Relaxed structures from a DFT study of an N dangling bond (backed by two Si) near the interface of Si3N4 on the polar faces of GaN

They can include metastable forms and reference structures, such as a clean host or a free molecule. Learned potentials proposed many of the starting structures, and made any amorphous part.

A reaction's end (Ga75H22N146Si50, charge +1), relaxed in r2SCAN:
293
Lattice="11.4786 0 0 -0.4415 11.4701 0 -0.2932 -0.2245 23.9293" pbc="T T T"
H 7.238 10.302 0.024
N 10.16 1.234 0.442
N 0.03 6.632 0.542
N 9.182 4.406 0.686
N 6.99 1.967 0.793
N 3.837 2.716 0.84
N 0.759 3.569 0.837
N 6.128 4.981 0.764
N 2.166 8.86 0.829
N 10.537 9.638 0.78
N 4.3 11.094 0.784
N 1.684 0.439 0.864
N 3.05 5.778 0.891
N 8.301 7.356 0.925
N 5.262 8.081 0.891
N 7.415 10.406 1.012
Ga 8.734 2.499 1.255
Ga 10.128 7.844 1.35
Ga 9.23 10.974 1.318
Ga 0.39 1.687 1.367
Ga 5.692 3.172 1.414
Ga 10.946 4.877 1.423
Ga 4.761 6.267 1.415
Ga 1.77 7.041 1.374
Ga 0.837 10.178 1.388
Ga 6.529 0.276 1.452
Ga 3.381 0.906 1.464
Ga 2.576 4.073 1.473
Ga 7.844 5.562 1.462
Ga 3.916 9.341 1.496
Ga 6.997 8.617 1.56
N 0.355 1.743 3.338
N 8.794 2.506 3.268
N 10.966 4.834 3.34
N 10.105 7.848 3.309
N 9.219 10.939 3.296
N 6.53 0.198 3.402
N 3.471 0.95 3.409
N 5.651 3.261 3.37
N 2.568 4.005 3.41
N 7.872 5.55 3.379
N 4.809 6.317 3.381
N 1.691 7.09 3.352
N 3.907 9.366 3.413
N 0.814 10.126 3.358
N 7 8.613 3.462
Ga 1.679 0.452 3.995
Ga 10.088 1.238 3.994
Ga 7.011 1.997 3.964
Ga 3.9 2.736 4.035
Ga 0.799 3.511 4.004
Ga 9.208 4.268 3.984
Ga 6.1 5.03 4.022
Ga 3.021 5.808 3.992
Ga -0.056 6.603 4.02
Ga 8.35 7.336 4.018
Ga 2.121 8.865 4.025
Ga 10.528 9.648 3.976
Ga 7.454 10.428 4.006
Ga 5.227 8.085 4.058
Ga 4.343 11.159 4.061
N 7.004 1.989 5.932
N 9.214 4.276 5.933
N 10.53 9.647 5.934
N 1.686 0.458 5.965
N 10.092 1.225 5.955
N 3.899 2.744 5.984
N 0.809 3.51 5.957
N 6.112 5.034 5.963
N 3.02 5.805 5.953
N -0.067 6.582 5.964
N 8.344 7.345 5.957
N 5.225 8.095 5.99
N 2.127 8.876 5.972
N 7.453 10.414 5.956
N 4.34 11.161 6.004
Ga 6.561 0.209 6.598
Ga 3.443 0.967 6.63
Ga 0.378 1.732 6.629
Ga 8.761 2.494 6.586
Ga 5.672 3.245 6.596
Ga 2.573 4.024 6.609
Ga 10.978 4.788 6.595
Ga 7.884 5.554 6.564
Ga 4.783 6.3 6.603
Ga 1.709 7.086 6.599
Ga 10.103 7.878 6.603
Ga 7.004 8.624 6.575
Ga 3.893 9.37 6.612
Ga 0.807 10.152 6.626
Ga 9.216 10.911 6.606
N 8.755 2.498 8.535
N 5.664 3.238 8.55
N 10.994 4.787 8.547
N 7.881 5.565 8.501
N 1.717 7.088 8.541
N 6.998 8.624 8.517
N 6.55 0.193 8.559
N 3.443 0.97 8.591
N 0.388 1.727 8.602
N 2.574 4.019 8.57
N 4.788 6.289 8.55
N 10.112 7.903 8.553
N 3.892 9.355 8.552
N 0.818 10.151 8.6
N 9.218 10.907 8.562
Ga 9.205 4.299 9.129
Ga -0.055 6.596 9.144
Ga 8.336 7.354 9.121
Ga 5.238 8.083 9.14
Ga 10.081 1.226 9.191
Ga 6.993 1.978 9.189
Ga 3.897 2.757 9.222
Ga 6.131 5.019 9.157
Ga 3.013 5.802 9.201
Ga 2.134 8.859 9.223
Ga 7.451 10.394 9.179
Ga 4.323 11.139 9.164
Ga 1.7 0.445 9.296
Ga 0.828 3.509 9.256
Ga 10.544 9.679 9.285
N 8.35 7.376 11.037
N 10.049 1.241 11.119
N 9.199 4.338 11.051
N 6.147 4.99 11.108
N -0.057 6.626 11.065
N 5.251 8.047 11.079
N 7.444 10.385 11.142
N 4.287 11.086 11.107
N 6.986 1.955 11.156
N 3.899 2.768 11.198
N 3.011 5.805 11.154
N 2.149 8.832 11.183
N 1.723 0.433 11.297
N 0.828 3.517 11.257
N 10.556 9.741 11.323
Ga 6.498 0.139 11.702
Ga 8.77 2.562 11.698
Ga 10.959 4.856 11.67
Ga 7.879 5.622 11.713
Ga 4.808 6.253 11.702
Ga 10.096 7.893 11.732
Ga 7.007 8.589 11.701
Ga 3.937 9.277 11.748
Ga 3.516 0.962 11.806
Ga 5.685 3.229 11.788
Ga 1.674 7.052 11.812
Ga 0.319 1.708 11.901
Ga 2.594 4.065 11.925
Ga 9.129 11.006 11.875
Ga 0.925 10.101 12.004
H 0.015 1.492 13.412
H 2.371 2.184 13.39
N 6.13 -0.103 13.522
H 4.101 1.145 13.453
N 8.902 2.955 13.547
N 10.793 5.167 13.595
N 8.075 5.778 13.635
N 5.023 6.107 13.608
N 10.007 7.791 13.632
N 6.989 8.283 13.595
H 1.85 1.757 13.72
N 1.411 7.107 13.744
N 4.058 8.673 13.748
N 2.969 4.338 13.837
N 9.031 -0.013 13.926
N 5.594 3.158 13.854
H -0.049 4.451 14.037
N 1.565 9.797 13.961
H 6.568 3.375 14.093
Si 9.141 4.564 14.09
H 4.263 9.616 14.117
Si 8.403 7.416 14.155
Si 5.502 7.624 14.2
Si -0.215 6.793 14.272
Si 4.607 4.647 14.381
Si 5.524 1.259 14.467
Si 2.388 8.325 14.476
H 9.34 10.976 14.473
Si 6.971 11.154 14.611
Si 8.809 1.715 14.705
N 7.213 1.349 15.231
N 0.525 3.475 15.219
Si 2.108 3.923 15.289
Si 0.885 10.58 15.252
N 1.524 0.788 15.497
N 10.664 10.65 15.668
N 3.341 2.754 15.835
N 9.185 4.324 15.757
N 4.636 0.435 15.881
N 10.05 1.834 15.926
N 5.698 7.644 15.912
N 8.476 7.859 15.859
N 6.595 10.164 15.933
N -0.38 6.776 16.023
N 4.753 4.821 16.106
Si -0.114 0.832 16.241
Si 10.619 3.46 16.163
N 2.815 8.034 16.176
Si 3.02 1.17 16.266
H 9.017 5.114 16.364
N 1.993 5.305 16.421
Si 7.045 8.582 16.449
Si 9.814 7.582 16.899
Si 4.389 7.918 16.916
N 1.279 10.018 16.893
Si 5.275 10.87 16.901
H 6.405 2.017 17.036
Si 4.549 3.326 16.966
Si 3.487 5.387 17.222
Si 0.494 5.725 17.156
Si -0.377 10.216 17.292
N 4.237 9.577 17.518
N 11.045 4.211 17.64
Si 2.5 9.165 17.61
N 5.681 2.316 17.699
H 6.81 6.041 17.844
N 2.59 1.349 17.914
N 10.31 8.918 17.939
N -0.144 0.333 17.989
N 9.394 6.445 18.1
N 4.096 6.693 18.117
N 6.848 0.107 18.171
N 3.511 3.981 18.19
N 7.084 8.759 18.161
H 1.977 0.635 18.283
H 8.763 2.127 18.6
N 0.604 6.732 18.602
Si 7.926 5.992 18.8
Si 2.676 2.717 18.934
Si 7.375 10.354 18.882
N 9.625 2.199 19.138
Si 10.047 3.877 19.061
Si 5.91 1.261 19.15
N 8.356 4.43 19.349
N 2.109 8.841 19.338
Si 10.363 0.686 19.411
Si 10.563 6.516 19.378
N 8.983 10.67 19.498
Si 10.114 9.298 19.64
Si 6.508 8.125 19.729
Si 4.29 6.278 19.841
Si 1.608 7.261 19.946
N 4.98 -0.079 19.956
N 1.312 3.025 19.969
N 3.824 2.286 20.11
N 10.939 4.974 20.083
N 5.43 4.898 20.171
N 2.574 5.855 20.274
N 7.501 6.859 20.258
N 9.9 7.775 20.327
N 4.9 7.925 20.285
N 6.647 9.754 20.324
N 6.4 2.472 20.355
Si 7.118 4.032 20.442
N 2.145 0.316 20.502
Si 1.146 4.649 20.617
N -0.025 9.885 20.6
Si 1.719 10.062 20.585
Si 3.778 0.731 20.797
Si 4.895 3.362 20.753
Si 4.785 9.732 20.814
N 10.99 0.934 21.132
Si 1.13 1.592 21.053
H -0.387 10.698 21.116
Si 8.694 7.373 21.479
H 0.171 8.233 21.526
N 0.705 7.363 21.562
N 3.137 9.873 21.68
Si 7.263 10.096 21.924
N 8.364 0.285 22.15
N 7.362 4.293 22.178
N 0.78 4.825 22.324
N 8.205 8.745 22.33
N 4.513 3.633 22.411
N 9.552 6.018 22.356
N 5.531 10.145 22.411
H 7.566 0.821 22.516
N 4.077 0.935 22.473
Si 9.804 1.256 22.499
N 1.672 2.291 22.542
N 10.123 3.033 22.517
H 5.493 6.115 22.564
Si -0.161 6.235 22.654
Si 8.968 4.389 22.841
Si 5.786 4.718 22.945
Si 3.429 2.4 23.049
Si 0.378 3.346 23.045
Si 4.051 10.826 22.965
H 1.932 8.632 23.737
H 10.171 9.397 23.689
H 7.95 7.289 23.844
H 5.009 7.914 23.801

A reaction's end (Ga75H22N146Si50, charge +1), relaxed in r2SCAN:
293
Lattice="11.4786 0 0 -0.4415 11.4701 0 -0.2932 -0.2245 23.9293" pbc="T T T"
H 7.246 10.304 0.027
N 10.159 1.232 0.451
N 0.032 6.629 0.548
N 9.183 4.404 0.692
N 1.684 0.435 0.849
N 6.993 1.968 0.803
N 3.838 2.715 0.844
N 0.761 3.566 0.843
N 6.129 4.982 0.765
N 2.166 8.859 0.833
N 10.538 9.637 0.787
N 4.301 11.094 0.786
N 3.056 5.777 0.87
N 8.303 7.356 0.929
N 5.264 8.08 0.894
N 7.417 10.406 1.016
Ga 8.737 2.5 1.253
Ga 10.133 7.841 1.346
Ga 9.232 10.974 1.319
Ga 6.528 0.275 1.448
Ga 0.402 1.681 1.363
Ga 5.691 3.174 1.408
Ga 10.95 4.876 1.422
Ga 4.752 6.264 1.412
Ga 1.783 7.031 1.363
Ga 0.841 10.184 1.387
Ga 3.372 0.903 1.458
Ga 2.582 4.087 1.466
Ga 7.843 5.562 1.459
Ga 3.917 9.339 1.491
Ga 6.997 8.615 1.558
N 0.355 1.743 3.345
N 8.796 2.505 3.276
N 10.967 4.834 3.345
N 10.105 7.848 3.311
N 9.22 10.94 3.302
N 6.533 0.198 3.403
N 3.473 0.949 3.411
N 5.654 3.263 3.371
N 2.569 4.004 3.412
N 7.874 5.551 3.381
N 4.815 6.319 3.385
N 1.692 7.092 3.352
N 3.91 9.365 3.412
N 0.815 10.125 3.365
N 7.002 8.614 3.464
Ga 1.681 0.452 3.986
Ga 10.091 1.238 3.992
Ga 7.011 1.998 3.955
Ga 3.902 2.736 4.024
Ga 0.802 3.511 3.998
Ga 9.209 4.27 3.978
Ga 6.101 5.032 4.017
Ga 3.025 5.81 3.976
Ga -0.052 6.606 4.011
Ga 8.351 7.337 4.013
Ga 2.123 8.863 4.016
Ga 10.53 9.647 3.97
Ga 7.455 10.428 4.002
Ga 5.229 8.085 4.054
Ga 4.345 11.157 4.052
N 7.007 1.989 5.932
N 9.213 4.277 5.935
N 3.023 5.809 5.946
N 10.528 9.648 5.936
N 1.687 0.459 5.972
N 10.094 1.225 5.968
N 3.904 2.745 5.979
N 0.809 3.512 5.965
N 6.115 5.035 5.962
N -0.065 6.587 5.962
N 8.343 7.346 5.958
N 5.227 8.098 5.992
N 2.132 8.876 5.969
N 7.453 10.415 5.959
N 4.345 11.16 6
Ga 6.561 0.21 6.594
Ga 3.454 0.967 6.609
Ga 0.38 1.733 6.619
Ga 8.759 2.498 6.577
Ga 5.675 3.247 6.587
Ga 2.584 4.029 6.586
Ga 10.975 4.797 6.578
Ga 7.882 5.557 6.559
Ga 4.785 6.303 6.595
Ga 1.714 7.087 6.588
Ga 10.101 7.879 6.596
Ga 7.003 8.625 6.572
Ga 3.896 9.372 6.608
Ga 0.809 10.145 6.607
Ga 9.214 10.907 6.6
N 8.754 2.503 8.539
N 5.668 3.24 8.544
N 10.986 4.803 8.538
N 7.88 5.568 8.501
N 4.792 6.291 8.546
N 1.72 7.089 8.535
N 6.997 8.628 8.52
N 6.551 0.197 8.562
N 3.457 0.969 8.574
N 0.389 1.731 8.636
N 2.589 4.026 8.553
N 10.108 7.908 8.551
N 3.893 9.358 8.552
N 0.817 10.139 8.588
N 9.212 10.904 8.571
Ga 9.201 4.307 9.124
Ga -0.052 6.612 9.134
Ga 8.334 7.356 9.118
Ga 5.236 8.084 9.138
Ga 1.736 0.417 9.236
Ga 10.055 1.22 9.159
Ga 6.987 1.981 9.186
Ga 3.903 2.754 9.213
Ga 0.842 3.556 9.188
Ga 6.129 5.021 9.155
Ga 3.021 5.809 9.195
Ga 2.141 8.854 9.22
Ga 7.438 10.393 9.185
Ga 4.327 11.138 9.174
Ga 10.546 9.676 9.28
N 8.346 7.377 11.036
N 10.057 1.235 11.146
N 9.2 4.34 11.052
N 6.143 4.985 11.11
N 3.008 5.805 11.144
N -0.055 6.639 11.056
N 5.246 8.05 11.076
N 4.277 11.096 11.114
N 6.998 1.962 11.159
N 3.898 2.756 11.171
N 0.837 3.552 11.242
N 2.148 8.835 11.181
N 7.428 10.396 11.159
N 1.724 0.417 11.271
N 10.556 9.744 11.322
Ga 0.379 1.728 11.461
Ga 6.476 0.157 11.72
Ga 8.762 2.577 11.704
Ga 10.947 4.888 11.658
Ga 7.869 5.627 11.719
Ga 4.802 6.256 11.707
Ga 10.089 7.894 11.735
Ga 6.998 8.583 11.705
Ga 5.672 3.221 11.778
Ga 1.68 7.05 11.821
Ga 3.935 9.283 11.756
Ga 3.509 0.967 11.872
Ga 2.631 4.063 11.931
Ga 9.119 10.972 11.879
Ga 0.924 10.075 12.025
H 3.699 1.104 13.449
H -0.218 1.27 13.381
N 6.106 0.01 13.553
N 8.996 2.936 13.553
N 10.8 5.205 13.588
N 8.088 5.768 13.635
N 5.017 6.103 13.603
N 9.998 7.821 13.631
N 6.987 8.279 13.594
H 0.476 1.113 13.659
N 1.405 7.125 13.742
N 4.06 8.682 13.746
N 2.957 4.277 13.801
N 9.034 -0.016 13.939
N 5.582 3.131 13.871
H -0.003 4.544 14.003
N 1.56 9.809 13.967
H 6.552 3.387 14.094
Si 9.163 4.571 14.086
H 4.263 9.618 14.134
Si 8.402 7.416 14.156
Si 5.498 7.61 14.2
Si -0.215 6.842 14.273
Si 4.563 4.652 14.363
H 0.459 2.658 14.493
Si 2.388 8.33 14.489
H 9.318 10.947 14.5
Si 5.615 1.334 14.597
Si 6.961 11.166 14.622
Si 8.84 1.712 14.728
N 0.555 3.414 15.152
N 7.268 1.371 15.289
Si 2.185 3.916 15.274
Si 0.894 10.579 15.273
N 1.511 0.802 15.481
N 10.671 10.633 15.698
N 3.365 2.735 15.845
N 9.203 4.316 15.751
N 4.659 0.456 15.904
N 10.115 1.831 15.908
N 5.695 7.645 15.909
N 8.47 7.854 15.861
N 6.591 10.169 15.929
N -0.387 6.787 16.019
N 4.708 4.827 16.091
Si 10.616 3.459 16.187
N 2.804 8.041 16.175
Si -0.108 0.789 16.318
Si 3.021 1.172 16.273
H 9.027 5.099 16.368
N 1.955 5.258 16.398
Si 7.04 8.582 16.45
Si 9.804 7.577 16.908
Si 4.378 7.922 16.907
N 1.298 10.035 16.91
Si 5.275 10.86 16.929
Si 4.536 3.335 16.987
H 6.434 2.067 17.082
Si 3.448 5.391 17.211
Si 0.503 5.753 17.162
Si -0.358 10.184 17.321
N 4.251 9.572 17.533
N 11.081 4.205 17.62
Si 2.517 9.162 17.617
N 5.693 2.356 17.725
H 6.815 6.035 17.842
N 2.581 1.347 17.916
N -0.141 0.305 18.022
N 10.305 8.904 17.953
N 9.399 6.423 18.094
N 4.066 6.694 18.107
N 6.852 0.115 18.178
N 3.49 3.994 18.197
N 7.087 8.762 18.159
H 2.078 0.591 18.355
N 0.607 6.743 18.595
H 8.722 2.135 18.711
Si 7.927 5.981 18.803
Si 2.67 2.721 18.938
Si 7.37 10.355 18.89
N 9.65 2.197 19.121
Si 10.064 3.879 19.063
Si 5.905 1.268 19.161
N 8.358 4.415 19.343
N 2.108 8.844 19.343
Si 10.361 0.677 19.439
Si 10.569 6.504 19.382
N 8.979 10.664 19.511
Si 6.504 8.117 19.729
Si 10.108 9.287 19.66
Si 4.28 6.269 19.835
N 4.975 -0.08 19.956
N 1.303 3.018 19.972
Si 1.608 7.261 19.952
N 3.826 2.282 20.106
N 10.934 4.969 20.082
N 5.429 4.891 20.168
N 2.568 5.852 20.277
N 7.499 6.851 20.254
N 9.899 7.76 20.327
N 4.895 7.916 20.279
N 6.641 9.747 20.326
N 6.404 2.463 20.376
Si 7.117 4.028 20.445
N 2.142 0.313 20.508
Si 1.13 4.646 20.621
N -0.028 9.881 20.608
Si 1.718 10.057 20.594
Si 3.776 0.729 20.801
Si 4.896 3.358 20.758
Si 4.781 9.727 20.813
N 10.989 0.928 21.146
Si 1.131 1.59 21.063
H -0.387 10.694 21.126
Si 8.694 7.363 21.481
H 0.166 8.226 21.529
N 0.706 7.361 21.568
N 3.136 9.871 21.686
Si 7.26 10.088 21.926
N 8.364 0.28 22.153
N 7.362 4.297 22.181
N 0.776 4.824 22.329
N 8.206 8.74 22.328
N 4.512 3.631 22.413
N 9.548 6.019 22.369
N 5.529 10.141 22.413
H 7.561 0.822 22.496
N 4.077 0.935 22.476
Si 9.802 1.255 22.51
N 1.675 2.294 22.545
N 10.12 3.029 22.526
H 5.49 6.117 22.564
Si -0.162 6.232 22.655
Si 8.968 4.391 22.844
Si 5.783 4.72 22.945
Si 0.38 3.347 23.049
Si 4.051 10.824 22.966
Si 3.427 2.401 23.052
H 1.931 8.634 23.74
H 10.174 9.399 23.694
H 7.954 7.287 23.848
H 5.01 7.912 23.803

A reaction's end (Ga75H22N146Si50, charge +1), relaxed in r2SCAN:
293
Lattice="11.4786 0 0 -0.4415 11.4701 0 -0.2932 -0.2245 23.9293" pbc="T T T"
H 7.246 10.304 0.028
N 10.159 1.233 0.452
N 0.032 6.63 0.549
N 9.183 4.404 0.693
N 1.685 0.435 0.85
N 6.993 1.968 0.803
N 3.838 2.715 0.845
N 0.761 3.567 0.843
N 6.129 4.982 0.767
N 2.167 8.859 0.834
N 10.538 9.637 0.788
N 4.302 11.094 0.787
N 3.056 5.777 0.87
N 8.303 7.356 0.93
N 5.264 8.081 0.895
N 7.418 10.406 1.017
Ga 8.738 2.5 1.254
Ga 10.133 7.841 1.347
Ga 9.232 10.974 1.32
Ga 6.529 0.275 1.448
Ga 0.402 1.681 1.364
Ga 5.691 3.174 1.409
Ga 10.95 4.876 1.423
Ga 4.752 6.264 1.413
Ga 1.784 7.032 1.364
Ga 0.841 10.184 1.388
Ga 3.372 0.903 1.459
Ga 2.582 4.087 1.467
Ga 7.844 5.562 1.46
Ga 3.917 9.339 1.492
Ga 6.998 8.616 1.559
N 0.356 1.744 3.346
N 8.797 2.505 3.276
N 10.968 4.834 3.346
N 10.105 7.849 3.312
N 9.22 10.94 3.303
N 6.533 0.199 3.404
N 3.473 0.949 3.412
N 5.654 3.263 3.372
N 2.569 4.004 3.413
N 7.874 5.551 3.382
N 4.816 6.319 3.386
N 1.693 7.092 3.353
N 3.91 9.365 3.413
N 0.815 10.126 3.366
N 7.002 8.614 3.465
Ga 1.681 0.452 3.987
Ga 10.091 1.239 3.993
Ga 7.012 1.998 3.956
Ga 3.902 2.737 4.024
Ga 0.803 3.512 3.999
Ga 9.209 4.27 3.979
Ga 6.102 5.032 4.018
Ga 3.025 5.811 3.977
Ga -0.051 6.606 4.012
Ga 8.351 7.337 4.014
Ga 2.123 8.863 4.017
Ga 10.53 9.647 3.971
Ga 7.455 10.429 4.003
Ga 5.229 8.085 4.055
Ga 4.345 11.158 4.053
N 7.007 1.989 5.933
N 9.214 4.278 5.936
N 3.024 5.809 5.947
N 10.528 9.648 5.937
N 1.688 0.46 5.972
N 10.094 1.226 5.969
N 3.905 2.745 5.979
N 0.81 3.512 5.966
N 6.115 5.035 5.963
N -0.065 6.587 5.963
N 8.344 7.346 5.959
N 5.227 8.098 5.993
N 2.132 8.876 5.97
N 7.454 10.416 5.96
N 4.345 11.16 6.001
Ga 6.561 0.21 6.595
Ga 3.454 0.968 6.61
Ga 0.38 1.733 6.62
Ga 8.759 2.498 6.578
Ga 5.676 3.247 6.588
Ga 2.585 4.029 6.587
Ga 10.976 4.797 6.579
Ga 7.882 5.557 6.56
Ga 4.786 6.303 6.595
Ga 1.714 7.087 6.588
Ga 10.102 7.879 6.597
Ga 7.004 8.626 6.572
Ga 3.896 9.372 6.609
Ga 0.809 10.146 6.608
Ga 9.214 10.908 6.601
N 8.754 2.503 8.54
N 5.668 3.24 8.545
N 10.987 4.803 8.539
N 7.881 5.568 8.502
N 4.792 6.292 8.547
N 1.72 7.089 8.535
N 6.998 8.628 8.521
N 6.551 0.197 8.563
N 3.458 0.969 8.574
N 0.39 1.732 8.637
N 2.589 4.027 8.554
N 10.109 7.909 8.552
N 3.894 9.359 8.553
N 0.818 10.139 8.589
N 9.213 10.904 8.572
Ga 9.201 4.308 9.125
Ga -0.052 6.613 9.135
Ga 8.334 7.356 9.119
Ga 5.236 8.084 9.139
Ga 1.736 0.418 9.237
Ga 10.055 1.22 9.16
Ga 6.987 1.981 9.187
Ga 3.904 2.755 9.213
Ga 0.842 3.556 9.189
Ga 6.13 5.021 9.155
Ga 3.022 5.81 9.196
Ga 2.141 8.854 9.221
Ga 7.439 10.393 9.186
Ga 4.328 11.139 9.175
Ga 10.546 9.677 9.281
N 8.347 7.378 11.036
N 10.057 1.236 11.147
N 9.2 4.341 11.053
N 6.143 4.986 11.11
N 3.008 5.805 11.145
N -0.055 6.64 11.057
N 5.247 8.05 11.077
N 4.277 11.096 11.114
N 6.998 1.962 11.16
N 3.898 2.757 11.172
N 0.837 3.553 11.243
N 2.148 8.835 11.182
N 7.428 10.396 11.159
N 1.725 0.417 11.273
N 10.557 9.744 11.323
Ga 0.38 1.728 11.462
Ga 6.476 0.158 11.721
Ga 8.762 2.578 11.705
Ga 10.947 4.888 11.659
Ga 7.869 5.627 11.72
Ga 4.802 6.257 11.708
Ga 10.09 7.894 11.736
Ga 6.998 8.584 11.706
Ga 5.672 3.222 11.779
Ga 1.68 7.051 11.822
Ga 3.936 9.283 11.757
Ga 3.509 0.968 11.873
Ga 2.632 4.064 11.932
Ga 9.119 10.973 11.88
Ga 0.925 10.076 12.026
H 3.701 1.106 13.449
H 11.259 1.267 13.381
N 6.106 0.01 13.553
N 8.996 2.936 13.554
N 10.8 5.205 13.588
N 8.088 5.768 13.635
N 5.017 6.103 13.603
N 9.998 7.821 13.632
N 6.987 8.279 13.594
H 0.474 1.11 13.662
N 1.405 7.126 13.742
N 4.06 8.683 13.747
N 2.957 4.278 13.802
N 9.034 -0.015 13.94
N 5.582 3.131 13.871
H -0.004 4.544 14.004
N 1.56 9.81 13.968
H 6.552 3.387 14.095
Si 9.163 4.571 14.087
H 4.263 9.618 14.134
Si 8.402 7.417 14.157
Si 5.498 7.611 14.201
Si -0.215 6.842 14.274
Si 4.563 4.652 14.363
H 0.459 2.658 14.494
Si 2.388 8.33 14.49
H 9.318 10.947 14.501
Si 5.615 1.334 14.597
Si 6.961 11.166 14.623
Si 8.839 1.713 14.729
N 0.556 3.414 15.152
N 7.267 1.372 15.29
Si 2.185 3.916 15.275
Si 0.894 10.579 15.274
N 1.511 0.803 15.482
N 10.671 10.634 15.699
N 3.365 2.735 15.846
N 9.203 4.316 15.752
N 4.659 0.456 15.905
N 10.115 1.831 15.909
N 5.695 7.645 15.909
N 8.47 7.854 15.862
N 6.591 10.169 15.93
N -0.386 6.787 16.02
N 4.708 4.827 16.092
Si 10.616 3.459 16.187
N 2.804 8.041 16.176
Si -0.108 0.789 16.319
Si 3.021 1.172 16.274
H 9.028 5.1 16.368
N 1.955 5.258 16.399
Si 7.04 8.582 16.451
Si 9.804 7.577 16.909
Si 4.378 7.922 16.908
N 1.298 10.035 16.91
Si 5.275 10.86 16.929
Si 4.536 3.335 16.987
H 6.433 2.067 17.082
Si 3.448 5.391 17.212
Si 0.503 5.753 17.163
Si -0.358 10.184 17.322
N 4.251 9.572 17.534
N 11.081 4.205 17.621
Si 2.517 9.162 17.618
N 5.693 2.356 17.725
H 6.815 6.035 17.842
N 2.581 1.347 17.917
N -0.141 0.305 18.023
N 10.305 8.904 17.954
N 9.399 6.423 18.095
N 4.066 6.694 18.107
N 6.853 0.115 18.179
N 3.49 3.994 18.198
N 7.087 8.762 18.16
H 2.078 0.591 18.356
N 0.608 6.743 18.596
H 8.722 2.135 18.711
Si 7.927 5.981 18.803
Si 2.67 2.721 18.939
Si 7.371 10.355 18.891
N 9.65 2.197 19.122
Si 10.064 3.879 19.063
Si 5.905 1.268 19.162
N 8.358 4.415 19.344
N 2.109 8.844 19.344
Si 10.361 0.677 19.44
Si 10.569 6.504 19.382
N 8.979 10.664 19.512
Si 6.504 8.117 19.729
Si 10.108 9.287 19.661
Si 4.28 6.269 19.835
N 4.975 -0.08 19.956
N 1.302 3.018 19.972
Si 1.608 7.261 19.953
N 3.825 2.283 20.108
N 10.933 4.969 20.083
N 5.429 4.891 20.169
N 2.568 5.852 20.278
N 7.499 6.851 20.254
N 9.899 7.76 20.328
N 4.895 7.916 20.28
N 6.641 9.747 20.326
N 6.404 2.464 20.376
Si 7.117 4.029 20.446
N 2.142 0.313 20.509
Si 1.129 4.645 20.622
N -0.028 9.881 20.608
Si 1.718 10.057 20.595
Si 3.776 0.729 20.802
Si 4.896 3.358 20.758
Si 4.781 9.727 20.814
N 10.99 0.928 21.147
Si 1.131 1.59 21.063
H -0.387 10.694 21.127
Si 8.694 7.363 21.481
H 0.166 8.226 21.529
N 0.706 7.361 21.568
N 3.136 9.871 21.686
Si 7.26 10.088 21.927
N 8.364 0.28 22.154
N 7.363 4.297 22.182
N 0.776 4.824 22.33
N 8.206 8.739 22.329
N 4.513 3.631 22.415
N 9.548 6.019 22.37
N 5.529 10.141 22.413
H 7.561 0.822 22.498
N 4.077 0.935 22.477
Si 9.802 1.255 22.511
N 1.675 2.294 22.545
N 10.12 3.029 22.527
H 5.49 6.117 22.565
Si -0.162 6.232 22.656
Si 8.968 4.391 22.845
Si 5.783 4.72 22.946
Si 0.38 3.347 23.05
Si 4.051 10.824 22.967
Si 3.427 2.401 23.053
H 1.931 8.634 23.741
H 10.174 9.399 23.695
H 7.954 7.287 23.849
H 5.01 7.912 23.804
